Relaxed structures: amorphous SiO2/HfO2 with an oxide layer of 50% B and 50% Ho

Each slab has the added oxide between SiO2 below and HfO2 above. Learned potentials melted, quenched and relaxed it. DFT then relaxed only its middle, for up to 12 steps.

A slab (B4Hf24Ho4O108Si24), relaxed in r2SCAN:
164
Lattice="10.5 0 0 0 10.5 0 0 0 29" pbc="T T F"
O 0.076 7.246 5.209
O 2.615 6.814 5.385
O 7.717 6.801 5.739
O 3.907 4.44 5.79
O 5.443 2.107 5.876
O 6.523 4.466 5.927
O 1.752 9.341 5.851
O 3.986 0.092 6.035
O 5.176 6.732 6.027
Si 1.427 7.761 5.961
Si 9.23 7.217 6.138
Si 3.738 6.014 6.218
O 6.92 10.473 6.221
O 9.103 8.836 6.324
Si 5.208 3.607 6.353
Si 6.545 5.991 6.494
Si 5.449 0.635 6.555
Si 2.524 10.424 6.783
O 1.488 1.186 7.009
Si 8.323 10.082 6.992
O 9.348 0.839 7.194
O 10.342 3.313 7.223
O 9.539 5.99 7.183
O 1.266 7.563 7.577
Si 0.108 1.765 7.703
O 3.376 6.123 7.803
O 5.057 3.62 7.969
Si 10.142 4.735 8.003
O 6.45 5.825 8.145
O 5.37 0.556 8.175
O 2.964 9.984 8.302
O 7.96 9.428 8.418
O 1.083 5.178 8.614
Si 2.001 6.512 8.574
Si 5.653 4.68 9.032
Si 4.172 0.146 9.18
O 9.106 4.489 9.228
O 0.232 1.78 9.315
O 3.628 1.401 10.038
O 4.713 5.611 9.989
Si 8.319 9.345 9.995
O 6.465 3.766 10.069
O 2.389 6.938 10.062
O 9.953 9.108 10.225
O 4.803 9.575 10.264
O 7.646 0.11 10.743
Si 9.513 4.85 10.76
O 10.061 6.353 10.834
Si 0.227 2.212 10.88
Si 3.624 6.335 10.929
O 8.004 8.012 10.935
O 0.209 3.817 11.125
Si 9.648 7.857 11.295
Si 3.075 1.34 11.564
O 1.52 1.634 11.618
Si 6.858 3.776 11.632
O 9.476 1.634 11.659
O 8.236 4.623 11.744
O 4.086 7.609 11.809
Si 4.423 9.195 11.809
O 3.157 5.131 11.919
Si 8.047 1.01 12.034
O 6.995 2.258 12.132
O 3.305 10.348 12.171
O 3.828 2.515 12.394
O 5.658 4.42 12.545
Si 4.077 4.081 12.717
O 10.286 8.096 12.722
O 5.428 9.308 13.092
O 8.077 0.347 13.475
O 3.681 4.185 14.298
O 8.875 6.101 14.505
O 7.9 3.864 14.639
O 1.952 5.914 14.589
Ho 0.327 7.353 14.591
Si 5.132 9.891 14.596
O 5.353 0.998 14.661
B 8.925 4.822 14.936
B 2.585 4.843 15.002
Ho 7.569 1.325 15.249
O 3.675 9.481 15.19
B 6.761 4.122 15.408
O 9.213 8.523 15.539
O 6.316 9.371 15.627
O 1.974 1.249 15.729
Ho 3.919 2.296 15.728
Ho 7.433 7.373 15.729
O 9.836 4.431 15.851
O 6.361 5.333 15.851
O 10.006 0.811 16.017
O 6.195 3.029 15.995
O 2.395 4.113 16.15
B 0.83 0.953 16.344
O 1.081 8.64 16.474
Hf 2.859 9.524 17.02
Hf 9.773 9.487 17.111
O 4.317 0.584 17.523
O 7.556 0.742 17.452
O 4.568 8.435 17.481
O 8.049 6.109 17.566
O 7.798 8.652 17.632
O 1.072 0.377 17.68
O 4.282 3.261 17.684
O 0.965 5.927 17.744
Hf 9.714 4.753 17.802
O 4.34 5.713 17.873
Hf 6.085 9.748 17.908
Hf 6.054 4.495 17.98
Hf 2.567 4.516 18.129
O 8.135 3.512 18.166
O 0.56 3.335 18.276
O 2.561 8.352 18.87
O 9.874 8.413 18.937
Hf 4.322 1.846 19.222
Hf 7.759 1.823 19.168
Hf 4.368 7.239 19.161
Hf 7.948 7.28 19.206
Hf 1.037 1.69 19.307
Hf 0.96 7.217 19.254
O 6.043 3.023 19.398
O 6.129 8.343 19.447
O 2.663 3.048 19.527
O 6.103 0.514 19.631
O 9.61 0.965 19.64
O 6.269 5.807 19.593
O 2.634 5.887 19.749
O 9.626 5.869 19.686
O 2.698 0.561 19.763
O 0.907 7.024 21.343
O 4.39 7.025 21.344
O 7.9 7.019 21.341
O 0.903 1.777 21.362
O 4.394 1.777 21.361
O 7.9 1.772 21.359
O 7.901 4.49 21.545
O 0.904 9.749 21.545
O 4.4 9.749 21.545
O 7.902 9.745 21.538
O 0.902 4.495 21.555
O 4.402 4.496 21.555
Hf 2.652 0.368 21.842
Hf 6.152 0.363 21.837
Hf 9.653 0.362 21.838
Hf 2.651 5.612 21.833
Hf 6.152 5.607 21.828
Hf 9.652 5.606 21.828
Hf 0.901 3.025 22.949
Hf 4.401 3.026 22.948
Hf 7.902 3.023 22.945
Hf 0.904 8.272 22.929
Hf 4.4 8.274 22.93
Hf 7.902 8.271 22.924
O 2.651 1.73 23.324
O 6.152 1.727 23.315
O 9.651 1.725 23.317
O 2.65 6.98 23.308
O 6.15 6.978 23.295
O 9.653 6.975 23.296
O 2.652 4.175 23.368
O 6.155 4.172 23.367
O 9.648 4.17 23.366
O 2.652 9.422 23.361
O 6.154 9.418 23.356
O 9.65 9.415 23.354

A slab (B4Hf24Ho4O108Si24), relaxed in r2SCAN:
164
Lattice="10.5 0 0 0 10.5 0 0 0 29" pbc="T T F"
O 3.533 9.895 5.241
O 1.272 0.677 5.33
O 3.287 2.171 5.297
O 3.229 7.18 5.59
O 9.991 2.781 5.684
Si 2.821 0.724 5.844
O 2.45 4.68 5.808
O 9.232 0.253 6.033
O 5.011 3.895 5.984
Si 0.002 1.269 6.091
O 7.404 2.807 6.14
Si 3.462 3.5 6.204
Si 3.416 8.642 6.271
Si 2.376 6.126 6.502
Si 8.826 3.444 6.612
O 8.62 5.064 6.71
O 0.836 6.633 6.664
Si 6.089 3.212 6.988
O 1.993 8.897 7.067
O 4.726 8.61 7.205
O 7.237 9.408 7.158
Si 8.752 9.887 7.332
O 6.768 6.92 7.404
O 3.221 0.674 7.45
O 9.786 8.64 7.505
Si 0.744 7.982 7.594
O 0.48 1.343 7.65
O 5.498 1.942 7.81
O 3.233 3.182 7.803
Si 7.53 5.58 7.826
Si 6.188 8.374 7.822
O 6.457 4.384 8.039
O 3.021 6.167 8.017
O 9.069 2.975 8.154
Si 3.953 1.817 8.352
O 8.807 0.345 8.652
Si 9.789 1.639 8.711
O 1.224 7.594 9.128
O 8.028 5.807 9.342
O 6.01 8.549 9.439
Si 2.541 6.682 9.472
O 3.656 1.733 9.875
O 10.439 1.746 10.195
O 3.767 7.401 10.241
O 10.306 5.441 10.316
O 9.192 7.884 10.33
O 2.159 5.451 10.464
Si 8.95 6.287 10.55
Si 4.906 8.482 10.636
O 0.192 9.682 10.688
O 4.113 9.87 10.838
B 0.945 5.015 10.889
B 10.165 8.487 11.104
Si 3.577 0.84 11.194
Si 0.456 0.641 11.298
O 2.033 0.839 11.673
O 0.904 4.099 11.909
O 4.649 1.604 12.122
O 8.399 5.998 12.076
O 5.649 8.155 12.056
O 5.258 5.081 12.203
O 7.511 1.265 12.27
O 0.015 7.881 12.265
O 10.065 0.817 12.636
B 4.241 5.524 12.801
Si 6.014 1.324 12.935
O 9.05 3.218 13.099
Si 0.098 3.781 13.24
Si 8.779 1.534 13.289
Ho 7.056 4.686 13.393
Si 6.208 8.82 13.457
O 5.757 10.362 13.539
O 3.378 6.032 13.567
O 7.829 8.69 13.561
Hf 9.21 7.298 13.686
O 6.188 2.652 13.859
O 0.907 2.662 14.051
O 0.015 5.131 14.178
O 3.503 2.99 14.683
O 8.54 1.254 14.841
O 7.925 6.12 14.811
O 5.621 8.13 14.791
O 10.426 8.029 15.099
Si 2.041 2.65 15.201
O 5.723 4.817 15.306
Ho 4.241 6.688 15.529
Hf 5.242 2.781 15.714
B 1.04 7.619 15.737
Si 0.232 4.989 15.833
O 2.223 8.281 16
O 6.006 1.005 16.096
O 2.043 1.345 16.104
O 1.505 3.95 16.16
O 1.054 6.318 16.233
O 9.366 4.664 16.533
Hf 7.922 1.341 16.818
Hf 7.344 5.226 16.782
Ho 7.247 8.411 16.798
O 6.909 3.225 17.016
O 5.862 6.75 16.984
O 9.524 2.303 17.482
O 4.013 3.04 17.465
O 8.656 10.01 17.474
O 8.456 6.829 17.591
O 3.426 6.458 17.677
O 3.908 10.008 17.7
Hf 2.731 1.221 17.962
Hf 2.47 8.508 18.055
Hf 2.553 4.544 18.171
O 1.398 10.32 18.507
O 0.644 7.961 18.562
O 6.577 1.065 18.75
O 1.66 2.742 18.776
O 0.788 5.118 18.752
O 6.397 5.087 18.76
O 6.227 8.448 18.772
Hf 5.144 6.621 18.985
Ho 5.616 3.06 19.134
Hf 10.175 3.1 19.119
Hf 9.777 6.528 19.101
Hf 9.96 9.921 19.071
Hf 5.293 10.16 19.224
O 3.978 1.291 19.646
O 3.866 4.79 19.633
O 3.735 8.227 19.64
O 9.38 1.242 19.748
O 8.981 4.686 19.669
O 8.967 8.313 19.759
O 5.057 3.019 21.301
O 10.309 3.014 21.317
O 5.058 6.521 21.297
O 10.309 6.516 21.318
O 5.056 10.022 21.3
O 10.307 10.012 21.315
O 2.531 3.019 21.499
O 7.783 3.022 21.506
O 2.528 6.519 21.494
O 7.785 6.524 21.506
O 2.529 10.016 21.496
O 7.781 10.025 21.507
Hf 3.648 1.269 21.782
Hf 8.899 1.272 21.801
Hf 3.647 4.771 21.781
Hf 8.9 4.772 21.802
Hf 3.647 8.269 21.779
Hf 8.899 8.275 21.8
Hf 1.068 3.016 22.896
Hf 6.309 3.023 22.889
Hf 1.067 6.517 22.896
Hf 6.309 6.524 22.886
Hf 1.067 10.015 22.894
Hf 6.308 10.024 22.889
O 2.218 1.265 23.314
O 5.018 1.276 23.257
O 7.459 1.275 23.324
O 10.276 1.266 23.27
O 2.215 4.77 23.314
O 5.016 4.776 23.256
O 7.456 4.774 23.319
O 10.272 4.764 23.274
O 2.216 8.264 23.314
O 5.016 8.273 23.253
O 7.456 8.275 23.32
O 10.272 8.272 23.273

A slab (B4Hf24Ho4O108Si24), relaxed in r2SCAN:
164
Lattice="10.5 0 0 0 10.5 0 0 0 29" pbc="T T F"
O 6.418 1.572 5.391
O 6.151 4.342 5.417
O 4.098 6.416 5.392
O 1.29 6.825 5.436
O 9.166 7.465 5.537
O 8.534 3.008 5.564
O 7.341 9.453 5.698
O 0.769 2.7 5.963
Si 6.956 3.012 5.96
O 10.021 4.987 6.026
Si 5.498 5.743 6.024
O 6.619 6.899 5.968
O 4.811 10.078 5.956
Si 2.75 7.057 6.131
Si 6.309 0.128 6.151
Si 10.364 6.546 6.167
Si 7.791 7.989 6.251
O 2.642 0.963 6.421
Si 9.867 3.431 6.372
O 2.774 8.665 6.362
Si 3.431 10.082 6.785
Si 2.055 2.389 6.919
O 3.116 3.634 6.94
O 5.06 5.32 7.531
O 2.64 6.227 7.525
O 6.863 2.955 7.594
O 6.517 0.387 7.735
O 10.346 6.828 7.778
O 9.66 3.035 7.946
Si 3.524 4.917 7.884
O 8.091 8.083 7.859
O 3.594 10.123 8.391
O 1.585 2.335 8.477
Si 6.589 1.735 8.621
Si 9.029 7.041 8.698
O 8.13 5.674 8.872
Si 0.202 2.747 9.19
O 5.112 1.961 9.278
O 3.335 4.544 9.417
O 1.35 9.461 9.71
O 7.541 1.31 9.833
Si 2.938 9.758 9.848
O 9.564 7.952 9.939
O 10.15 1.459 9.986
O 5.871 4.849 9.998
O 0.585 3.85 10.346
Si 7.379 5.331 10.319
Si 4.422 4.575 10.594
O 3.461 8.398 10.612
O 3.32 0.603 10.739
Si 0.278 8.713 10.718
Si 4.556 1.67 10.774
O 7.282 6.771 11.116
Si 7.198 0.564 11.233
O 8.037 4.161 11.162
O 7.244 9.455 11.167
O 4.311 3.156 11.387
Si 9.977 1.066 11.526
O 4.026 5.831 11.54
O 5.736 1.042 11.707
O 0.882 7.651 11.715
O 10.272 9.999 11.655
Si 3.844 7.441 11.877
Si 6.839 8.072 11.942
Si 0.792 3.858 11.984
O 8.43 1.21 12.129
O 5.271 8.059 12.287
O 0.169 2.295 12.398
O 2.249 4.026 12.636
O 10.321 4.889 12.742
Ho 8.616 3.486 13.045
O 2.987 7.154 13.243
O 7.515 8.13 13.415
Ho 0.717 7.165 13.737
Hf 3.367 5.119 13.881
O 5.379 5.26 13.902
O 1.282 9.319 14.19
O 6.72 0.07 14.279
O 7.773 4.992 14.283
B 6.475 5.169 14.688
Si 7.157 9.055 14.705
O 7.584 2.293 14.848
O 1.793 5.772 14.986
B 1.058 10.226 15.007
B 6.949 1.136 15.171
O 8.669 9.341 15.261
O 10.36 3.793 15.513
O 3.424 3.962 15.657
O 0.792 0.649 15.838
O 6.23 8.276 15.794
O 10.281 7.729 15.972
O 6.365 5.113 16.067
B 9.343 8.681 16.204
Ho 8.402 3.933 16.284
Hf 1.504 4.288 16.341
O 6.474 0.915 16.448
Ho 5.004 4.229 17.395
O 3.889 6.162 17.483
Hf 5.316 7.635 17.493
O 9.105 9.02 17.54
O 9.285 2.076 17.555
O 9.119 5.848 17.613
O 4.016 9.338 17.63
O 4.429 2.128 17.838
O 1.593 2.607 17.801
Hf 0.402 0.853 17.867
O 1.296 5.616 17.906
O 1.085 9.312 17.88
Hf 5.426 0.352 18.011
Hf 0.08 7.348 18.047
O 7.138 3.761 18.342
O 6.414 8.992 18.527
O 6.305 6.276 18.589
Hf 3.006 2.204 19.218
Hf 8.265 2.337 19.215
Hf 8.03 5.607 19.196
Hf 2.858 6.042 19.226
Hf 2.651 9.298 19.208
O 6.969 0.769 19.277
Hf 8.142 9.463 19.279
O 1.691 0.655 19.423
O 1.507 7.541 19.54
O 9.509 0.515 19.63
O 3.754 4.149 19.552
O 4.149 0.469 19.747
O 9.147 7.543 19.663
O 4.066 7.633 19.685
O 9.28 4.026 19.818
O 2.906 2.314 21.369
O 8.156 2.314 21.372
O 2.906 5.816 21.37
O 8.156 5.815 21.372
O 2.907 9.314 21.369
O 8.156 9.312 21.371
O 0.183 2.311 21.572
O 5.435 2.313 21.567
O 0.184 5.811 21.57
O 5.435 5.812 21.566
O 0.185 9.311 21.569
O 5.434 9.313 21.566
Hf 4.324 0.564 21.854
Hf 9.573 0.559 21.857
Hf 4.323 4.064 21.852
Hf 9.572 4.06 21.858
Hf 4.322 7.563 21.852
Hf 9.572 7.56 21.857
Hf 1.659 2.31 22.957
Hf 6.909 2.312 22.957
Hf 1.66 5.81 22.957
Hf 6.909 5.812 22.957
Hf 1.661 9.309 22.956
Hf 6.908 9.312 22.956
O 2.957 0.562 23.326
O 8.205 0.561 23.329
O 2.955 4.062 23.325
O 8.204 4.064 23.331
O 2.956 7.563 23.328
O 8.205 7.563 23.331
O 0.514 0.559 23.382
O 5.763 0.563 23.379
O 0.514 4.061 23.385
O 5.764 4.064 23.38
O 0.516 7.56 23.381
O 5.764 7.563 23.378

A slab (B4Hf24Ho4O108Si24), relaxed in r2SCAN:
164
Lattice="10.5 0 0 0 10.5 0 0 0 29" pbc="T T F"
O 2.559 4.74 5.295
O 4.433 6.752 5.309
O 5.259 4.156 5.365
O 10.474 4.151 5.632
Si 4.066 5.213 5.743
O 2.59 8.597 5.742
O 5.955 1.586 5.85
O 5.133 9.379 5.805
O 7.864 3.404 6.043
O 10.284 9.016 6.02
Si 4.122 8.143 6.148
Si 6.244 3.152 6.229
Si 1.242 4.993 6.247
O 0.971 6.608 6.278
O 7.634 10.082 6.306
Si 1.165 8.214 6.449
Si 6.064 0.06 6.463
Si 9.262 3.897 6.707
Si 8.955 9.348 6.946
O 3.843 5.244 7.342
O 9.126 5.378 7.349
O 8.441 7.936 7.519
O 4.256 7.725 7.746
O 5.896 3.523 7.775
O 1.379 4.453 7.799
O 9.848 2.943 7.922
O 5.434 0.229 7.963
O 1.408 8.662 7.983
O 6.817 6.023 8.123
Si 8.358 6.497 8.199
O 9.446 10.3 8.16
Si 3.867 6.323 8.536
Si 6.134 4.733 8.837
Si 0.545 3.571 8.896
Si 2.498 8.588 9.273
Si 5.582 9.789 9.292
O 2.705 6.952 9.442
O 4.818 5.434 9.495
O 3.863 9.557 9.526
Si 8.724 0.041 9.702
O 7.114 0.231 9.675
O 1.377 2.514 9.715
O 8.786 6.557 9.811
O 6.172 8.419 9.835
O 7.01 3.982 9.952
O 0.021 4.612 9.995
O 9.749 1.158 10.293
O 1.569 8.895 10.567
Si 0.638 1.731 10.919
Si 9.598 5.553 10.864
O 8.849 9.499 11.096
O 1.882 0.832 11.358
Si 7.015 4.44 11.522
O 6.282 5.834 11.615
Ho 7.163 7.722 11.625
O 8.612 4.685 11.794
O 10.361 6.53 11.902
Si 1.821 9.814 11.854
O 0.122 2.49 12.251
O 6.501 3.184 12.414
O 3.181 9.547 12.648
O 3.911 3.607 12.72
Si 9.377 9.852 12.654
O 4.978 1.044 12.763
O 5.644 8.792 12.791
O 0.475 9.749 12.753
O 1.779 5.152 13.029
B 9.733 2.173 13.237
Si 5.16 2.651 13.155
Si 4.623 10.02 13.186
O 9.027 0.877 13.253
Si 0.589 6.193 13.331
O 8.668 8.724 13.559
Si 3.226 4.756 13.678
O 4.184 6.049 13.936
O 7.132 6.719 13.888
O 1.278 7.538 13.893
O 9.48 2.967 14.268
O 9.986 5.765 14.467
Hf 5.398 7.506 14.531
O 5.333 2.764 14.747
O 4.71 9.725 14.784
B 1.047 8.393 14.941
O 2.834 4.039 15.088
Hf 8.589 7.23 15.124
O 1.964 9.314 15.223
Ho 8.332 1.567 15.614
O 10.41 8.21 15.756
O 6.855 7.764 16.134
Ho 0.053 4.107 16.151
O 4.204 7.732 16.223
O 0.028 1.843 16.281
Hf 4.134 3.121 16.349
Hf 3.462 9.724 16.436
O 4.12 1.127 16.712
O 8.358 3.517 16.728
B 1.22 1.657 16.855
O 8.418 0.054 17.012
O 4.721 5.033 16.966
O 1.374 5.901 16.974
O 6.447 2.172 17.072
O 1.985 2.81 17.119
O 9.056 6.273 17.095
O 1.707 0.422 17.239
B 7.28 3.158 17.494
Hf 3.233 6.48 17.469
Hf 0.195 7.4 17.752
Hf 6.227 8.039 18.049
O 2.225 8.351 17.986
O 5.043 9.649 17.954
O 10.375 3.937 18.501
Hf 5.146 1.108 18.593
O 4.385 3.054 18.57
O 7.085 3.822 18.679
O 4.722 6.966 18.793
O 10.338 9.078 18.776
Hf 8.814 5.111 18.896
Hf 8.68 10.396 18.919
Hf 5.263 4.923 19.011
O 7.655 8.748 19.06
Hf 1.529 10.136 19.078
O 3.136 5.264 19.19
Ho 1.877 3.494 19.264
O 6.985 6.177 19.399
O 3.251 0.882 19.513
O 0.053 0.996 19.5
O 6.972 1.002 19.488
O 10.27 6.421 19.472
O 1.678 4.934 21.139
O 5.179 4.934 21.139
O 8.68 4.934 21.138
O 1.679 10.182 21.14
O 5.178 10.183 21.14
O 8.681 10.183 21.141
O 1.679 2.208 21.333
O 5.179 2.209 21.335
O 8.677 2.209 21.332
O 1.678 7.46 21.331
O 5.179 7.46 21.334
O 8.678 7.459 21.332
Hf 3.428 1.093 21.623
Hf 6.928 1.094 21.624
Hf 10.427 1.094 21.622
Hf 3.428 6.345 21.621
Hf 6.928 6.345 21.622
Hf 10.428 6.344 21.621
Hf 1.679 3.68 22.722
Hf 5.179 3.68 22.722
Hf 8.679 3.681 22.722
Hf 1.679 8.93 22.723
Hf 5.18 8.93 22.724
Hf 8.68 8.93 22.724
O 3.429 2.533 23.148
O 10.428 2.533 23.145
O 3.428 4.974 23.095
O 6.93 4.973 23.095
O 10.428 4.974 23.095
O 3.428 7.782 23.147
O 6.929 7.782 23.149
O 10.429 7.782 23.147
O 3.429 10.224 23.099
O 6.928 10.223 23.098
O 10.43 10.224 23.098
O 6.928 2.532 23.151

A slab (B4Hf24Ho4O108Si24), relaxed in r2SCAN:
164
Lattice="10.5 0 0 0 10.5 0 0 0 29" pbc="T T F"
O 8.712 0.802 5.389
O 0.924 1.578 5.503
O 3.072 6.178 5.544
O 3.571 0.845 5.556
O 9.361 3.34 5.631
O 2.744 3.464 5.644
O 8.337 8.736 5.83
O 6.132 10.405 5.787
Si 9.87 1.815 5.968
O 0.664 5.128 5.952
O 8.807 6.131 6.04
O 4.128 8.732 6.014
Si 2.43 1.911 6.073
Si 7.721 10.218 6.132
Si 2.249 4.91 6.193
Si 4.583 10.281 6.314
Si 9.651 4.77 6.374
Si 3.612 7.319 6.601
Si 8.448 7.494 6.87
O 4.711 6.505 7.479
O 9.931 1.533 7.572
O 7.008 7.413 7.564
O 2.352 7.602 7.61
O 2.51 1.845 7.7
O 7.852 10.403 7.745
O 2.392 4.998 7.818
O 4.439 0.126 7.917
O 9.295 4.494 7.947
O 9.434 7.773 8.148
O 7.606 2.42 8.241
O 6.715 4.896 8.329
Si 6.062 6.389 8.339
Si 8.604 1.15 8.426
Si 2.115 6.365 8.649
Si 3.667 1.329 8.718
Si 7.96 3.932 8.699
O 4.771 2.489 9.094
O 0.702 6.558 9.44
Si 9.995 7.655 9.637
O 3.21 6.515 9.846
O 9.164 0.784 9.884
O 5.951 6.861 9.865
O 3.06 0.534 9.985
O 0.024 9.088 10.101
O 8.396 3.942 10.28
Si 4.498 3.175 10.588
O 8.815 7.225 10.687
O 5.436 4.455 10.849
O 2.971 3.661 10.951
Si 10.016 10.39 10.995
O 0.412 4.228 11.212
Si 5.764 5.988 11.193
Si 2.538 10.294 11.332
Si 3.059 7.054 11.367
O 2.703 8.637 11.431
O 1.031 0.317 11.534
Si 9.419 3.674 11.496
O 4.905 1.976 11.559
Si 1.855 4.378 11.909
O 9.637 2.119 11.991
O 4.558 6.746 12.018
O 2.08 5.976 12.088
Si 8.081 7.411 12.14
O 7.031 6.079 12.185
O 9.095 9.971 12.206
O 3.477 0.347 12.559
B 4.438 1.313 12.647
O 6.96 8.49 12.619
O 8.883 4.09 13.005
O 9.243 7.219 13.245
O 2.013 3.661 13.417
Si 9.233 2.557 13.549
O 5.007 1.691 13.785
Ho 7.96 10.025 13.969
B 1.452 2.671 14.239
Ho 5.644 7.234 14.163
O 8.176 1.65 14.252
O 3.343 6.596 14.423
O 0.116 2.554 14.464
Si 9.141 7.532 14.865
O 2.315 1.891 14.978
B 5.471 1.582 15.056
O 7.547 7.725 15.137
O 9.647 9.098 15.127
O 4.632 8.735 15.331
O 6.072 0.411 15.459
Ho 3.7 4.681 15.547
O 10.098 6.442 15.581
O 1.948 10.018 15.644
Hf 2.801 7.943 15.764
B 1.937 0.858 15.873
O 5.213 2.661 15.878
O 5.525 5.819 15.873
O 3.12 6.22 16.898
Hf 5.238 9.816 17.027
O 1.359 1.274 17.054
Ho 10.494 9.716 17.08
O 1.263 7.89 17.213
O 1.334 4.375 17.263
O 3.888 0.831 17.495
O 9.307 1.149 17.529
O 9.28 4.45 17.575
Hf 10.478 6.226 17.593
O 9.23 7.892 17.638
O 3.808 8.393 17.591
O 4.294 4.29 17.741
Hf 5.067 6.534 17.708
Hf 0.07 2.808 17.834
Hf 5.159 2.432 17.939
O 6.298 8.315 17.913
O 6.354 0.605 18.163
O 6.729 5.992 18.784
O 6.834 2.942 18.871
Hf 2.603 4.612 18.926
O 1.262 9.812 19.027
Hf 2.564 0.878 19.109
Hf 8.04 1.09 19.054
Hf 8.014 4.527 19.126
Hf 7.908 7.87 19.051
Hf 2.423 8.097 19.082
O 1.465 2.744 19.24
O 1.37 6.249 19.162
O 3.925 6.31 19.502
O 8.732 9.733 19.512
O 3.957 2.564 19.565
O 9.286 2.764 19.572
O 9.196 6.237 19.553
O 3.767 9.758 19.658
O 2.71 0.994 21.213
O 7.963 0.988 21.211
O 2.711 4.482 21.204
O 7.965 4.5 21.203
O 2.716 7.971 21.21
O 7.968 7.999 21.202
O 5.235 0.992 21.407
O 10.489 0.99 21.418
O 5.24 4.491 21.391
O 10.488 4.493 21.405
O 5.241 7.987 21.393
O 10.495 7.994 21.402
Hf 4.119 2.742 21.693
Hf 9.376 2.743 21.696
Hf 4.12 6.237 21.688
Hf 9.375 6.245 21.689
Hf 4.127 9.736 21.691
Hf 9.375 9.74 21.701
Hf 1.46 0.989 22.801
Hf 6.707 0.993 22.792
Hf 1.459 4.489 22.792
Hf 6.704 4.495 22.784
Hf 1.459 7.985 22.794
Hf 6.709 7.99 22.784
O 0.309 2.743 23.226
O 2.75 2.742 23.17
O 5.557 2.748 23.217
O 7.995 2.749 23.158
O 0.306 6.243 23.222
O 2.749 6.228 23.164
O 5.554 6.242 23.213
O 7.996 6.249 23.154
O 0.311 9.735 23.231
O 2.751 9.732 23.158
O 5.56 9.738 23.215
O 7.999 9.742 23.167

A slab (B4Hf24Ho4O108Si24), relaxed in r2SCAN:
164
Lattice="10.5 0 0 0 10.5 0 0 0 29" pbc="T T F"
O 4.519 5.859 5.243
O 4.384 8.617 5.345
O 6.736 7.377 5.382
O 4.951 3.143 5.578
O 8.844 5.83 5.721
O 5.227 0.574 5.78
Si 5.155 7.275 5.766
O 8.979 3.137 5.919
O 2.621 10.382 6.032
O 0.638 4.596 6.177
Si 4.517 4.554 6.234
Si 8.043 7.101 6.317
Si 4.161 9.939 6.252
O 8.569 0.456 6.426
Si 9.541 4.578 6.436
O 9.036 8.365 6.379
O 1.422 2.11 6.487
Si 5.426 1.963 6.595
Si 8.461 1.982 6.941
O 3.075 4.313 6.928
Si 1.624 3.633 7.041
Si 1.598 0.597 7.068
O 6.899 2.22 7.16
Si 9.264 9.726 7.216
O 5.689 4.797 7.341
O 0.322 10.137 7.26
O 5.017 7.252 7.393
O 7.51 6.721 7.815
O 4.508 1.939 7.949
O 4.37 9.854 7.891
O 9.303 4.631 8.07
Si 6.006 6.187 8.114
O 9.339 2.092 8.323
O 2.257 0.732 8.546
O 1.1 3.578 8.594
Si 3.866 0.668 8.732
O 8.564 9.489 8.683
Si 10.008 3.449 8.955
O 5.762 5.997 9.668
O 4.331 0.58 10.22
Si 8.291 9.45 10.295
O 10.005 3.532 10.566
O 5.363 3.567 10.748
O 3.313 5.225 10.703
O 6.851 10.153 10.693
Si 4.91 5.17 10.764
O 8.152 7.931 10.858
O 9.615 10.079 11.076
Si 5.43 0.181 11.308
O 9.25 5.71 11.632
B 5.935 2.88 11.748
O 1.734 9.529 11.847
Si 9.977 4.33 11.964
O 5.729 1.569 12.075
O 5.252 5.842 12.204
Si 8.706 7.145 12.161
O 4.545 9.668 12.234
Si 0.132 9.592 12.269
O 6.893 3.521 12.529
O 10.029 8.065 12.666
Ho 3.048 5.51 12.784
Si 3.063 9.261 12.787
O 0.811 4.725 12.915
O 9.353 3.329 13.045
O 3.101 7.675 13.202
O 7.809 6.955 13.463
O 8.006 1.223 13.631
Si 7.937 2.828 13.604
O 4.253 4.028 13.743
O 0.039 10.308 13.701
Ho 6.253 5.337 14.049
O 2.85 9.838 14.301
O 2.772 2.331 14.628
Si 0.607 4.931 14.596
B 7.537 0.546 14.722
B 3.873 3.108 14.708
O 7.507 3.569 14.946
Ho 9.45 8.495 14.919
O 7.627 9.711 14.894
O 2.017 5.65 15.034
O 10.03 6.079 15.034
Ho 1.434 0.815 15.259
O 4.845 6.723 15.256
Hf 3.064 7.918 15.287
O 0.281 3.64 15.542
O 1.107 8.108 15.572
O 6.892 1.172 15.743
O 4.758 3.061 15.767
O 10.154 10.273 16.322
O 6.511 5.227 16.47
O 4.254 9.076 16.462
Si 5.85 6.697 16.582
O 6.936 7.887 16.587
Hf 6.396 3.041 16.743
Hf 0.596 6.477 16.836
Hf 6.484 9.902 16.892
O 1.362 1.855 17.454
Hf 10.484 3.413 17.55
O 9.913 8.014 17.571
O 5.558 1.317 17.655
O 8.652 2.579 17.743
O 9.556 5.355 17.733
O 2.375 7.144 17.652
Si 0.089 9.514 17.667
O 1.744 9.7 17.817
O 5.005 6.789 17.973
O 1.409 4.811 18.073
O 7.923 10.333 18.142
Hf 3.646 8.729 18.375
O 5.273 3.82 18.515
O 5.535 9.433 18.73
O 10.347 10.306 19.114
Hf 1.64 0.917 19.197
Hf 8.723 1.239 19.252
B 4.178 3.601 19.284
Hf 8.784 6.366 19.346
Hf 5.262 0.764 19.472
O 7.478 4.891 19.466
Hf 5.719 5.743 19.541
Hf 2.104 6.06 19.477
O 3.373 10.393 19.553
O 3.708 2.373 19.735
O 0.103 2.311 19.769
O 3.687 4.766 19.839
O 0.24 6.911 19.862
O 7.103 7.355 19.875
O 6.995 1.865 19.994
O 3.535 7.454 19.965
O 1.868 6.207 21.541
O 5.361 6.202 21.545
O 8.86 6.204 21.542
O 5.364 0.949 21.567
O 8.858 0.948 21.568
O 1.872 0.951 21.566
O 1.87 8.734 21.739
O 5.373 8.732 21.742
O 8.868 8.732 21.74
O 1.868 3.477 21.751
O 5.364 3.475 21.762
O 8.864 3.474 21.757
Hf 0.117 2.363 22.049
Hf 0.119 7.617 22.02
Hf 3.62 7.615 22.021
Hf 7.119 7.614 22.024
Hf 3.615 2.359 22.053
Hf 7.113 2.361 22.055
Hf 1.867 4.955 23.13
Hf 5.364 4.955 23.137
Hf 8.865 4.955 23.132
Hf 1.871 10.193 23.144
Hf 5.371 10.193 23.146
Hf 8.869 10.193 23.145
O 0.118 0.988 23.519
O 3.617 0.987 23.528
O 7.113 0.989 23.529
O 0.115 6.247 23.491
O 3.613 6.247 23.499
O 7.113 6.247 23.5
O 0.118 3.807 23.566
O 3.612 3.805 23.574
O 7.116 3.808 23.572
O 0.12 9.045 23.558
O 3.622 9.043 23.558
O 7.122 9.044 23.563
